Relaxed structures: Fm-3m Al(100) on Im-3m Na(100)

9 cells of Al(100) on 4 of Na(100), with [01-1] along [001]; the film is strained by −0.9% and −0.9% in the plane and +1.1% along its normal. The learned potential PET-MAD placed the film on the substrate, for up to three pairs of terminations. DFT then relaxed up to 6 Å on each side of the interface, with the rest of the substrate held and the rest of the film rigid, and the same atoms of each slab alone.

The interface (Al54Na24), relaxed in r2SCAN+rVV10:
78
Lattice="8.3667 0 0 0 8.3667 0 0 0 35.84" pbc="T T F"
Na 2.096 2.096 6.537
Na 6.28 2.096 6.537
Na 2.096 6.28 6.537
Na 6.28 6.28 6.537
Na 0.002 0.002 8.692
Na 4.185 0.002 8.692
Na 0.002 4.185 8.692
Na 4.185 4.185 8.692
Na 2.094 2.092 10.761
Na 6.277 2.092 10.761
Na 2.094 6.276 10.761
Na 6.277 6.276 10.761
Na 0.204 0.174 13.015
Na 3.991 0.176 13.016
Na 0.198 4.006 13.01
Na 3.997 4 13.013
Na 6.282 6.272 14.28
Na 6.288 2.08 15.11
Na 2.104 6.264 15.191
Na 2.105 2.078 16.578
Na 4.609 4.567 16.794
Na 7.969 4.566 16.793
Na 4.606 7.959 16.794
Na 7.968 7.955 16.794
Al 6.291 6.258 19.161
Al 6.29 0.684 19.3
Al 6.291 3.465 19.298
Al 0.716 6.258 19.291
Al 3.498 6.258 19.292
Al 0.734 0.701 19.371
Al 3.48 0.702 19.373
Al 0.734 3.447 19.37
Al 3.481 3.447 19.37
Al 2.107 2.075 21.331
Al 4.902 2.075 21.302
Al 7.68 2.075 21.301
Al 2.107 4.87 21.299
Al 4.905 4.873 21.276
Al 7.676 4.873 21.276
Al 2.107 7.646 21.3
Al 4.905 7.642 21.277
Al 7.676 7.642 21.276
Al 0.707 0.673 23.226
Al 3.508 0.673 23.226
Al 6.291 0.677 23.226
Al 0.707 3.475 23.226
Al 3.508 3.475 23.226
Al 6.291 3.472 23.226
Al 0.71 6.258 23.226
Al 3.505 6.257 23.226
Al 6.291 6.258 23.219
Al 2.107 2.075 25.254
Al 4.896 2.075 25.254
Al 7.685 2.075 25.254
Al 2.107 4.863 25.254
Al 4.896 4.863 25.254
Al 7.685 4.863 25.254
Al 2.107 7.652 25.254
Al 4.896 7.652 25.254
Al 7.685 7.652 25.254
Al 0.711 0.679 27.282
Al 3.5 0.679 27.282
Al 6.289 0.679 27.282
Al 0.711 3.468 27.282
Al 3.5 3.468 27.282
Al 6.289 3.468 27.282
Al 0.711 6.257 27.282
Al 3.5 6.257 27.282
Al 6.289 6.257 27.282
Al 2.106 2.072 29.324
Al 4.895 2.072 29.324
Al 7.684 2.072 29.324
Al 2.106 4.861 29.324
Al 4.895 4.861 29.324
Al 7.684 4.861 29.324
Al 2.106 7.65 29.324
Al 4.895 7.65 29.324
Al 7.684 7.65 29.324

The strained slab of Fm-3m Al(100) alone (Al54), relaxed in r2SCAN+rVV10:
54
Lattice="8.3667 0 0 0 8.3667 0 0 0 24" pbc="T T F"
Al 0.716 0.678 7.117
Al 3.505 0.678 7.117
Al 6.294 0.678 7.117
Al 0.716 3.467 7.117
Al 3.505 3.467 7.117
Al 6.294 3.467 7.117
Al 0.716 6.256 7.117
Al 3.505 6.256 7.117
Al 6.294 6.256 7.117
Al 2.111 2.073 9.079
Al 4.9 2.073 9.079
Al 7.689 2.073 9.079
Al 2.111 4.862 9.079
Al 4.9 4.862 9.079
Al 7.689 4.862 9.079
Al 2.111 7.651 9.079
Al 4.9 7.651 9.079
Al 7.689 7.651 9.079
Al 0.717 0.679 10.993
Al 3.505 0.679 10.993
Al 6.294 0.679 10.993
Al 0.717 3.467 10.993
Al 3.505 3.467 10.993
Al 6.294 3.467 10.993
Al 0.717 6.256 10.993
Al 3.505 6.256 10.993
Al 6.294 6.256 10.993
Al 2.111 2.073 13.015
Al 4.9 2.073 13.015
Al 7.689 2.073 13.015
Al 2.111 4.862 13.015
Al 4.9 4.862 13.015
Al 7.689 4.862 13.015
Al 2.111 7.651 13.015
Al 4.9 7.651 13.015
Al 7.689 7.651 13.015
Al 0.714 0.678 15.043
Al 3.503 0.678 15.043
Al 6.292 0.678 15.043
Al 0.714 3.467 15.043
Al 3.503 3.467 15.043
Al 6.292 3.467 15.043
Al 0.714 6.256 15.043
Al 3.503 6.256 15.043
Al 6.292 6.256 15.043
Al 2.109 2.071 17.086
Al 4.898 2.071 17.086
Al 7.687 2.071 17.086
Al 2.109 4.86 17.086
Al 4.898 4.86 17.086
Al 7.687 4.86 17.086
Al 2.109 7.648 17.086
Al 4.898 7.648 17.086
Al 7.687 7.648 17.086
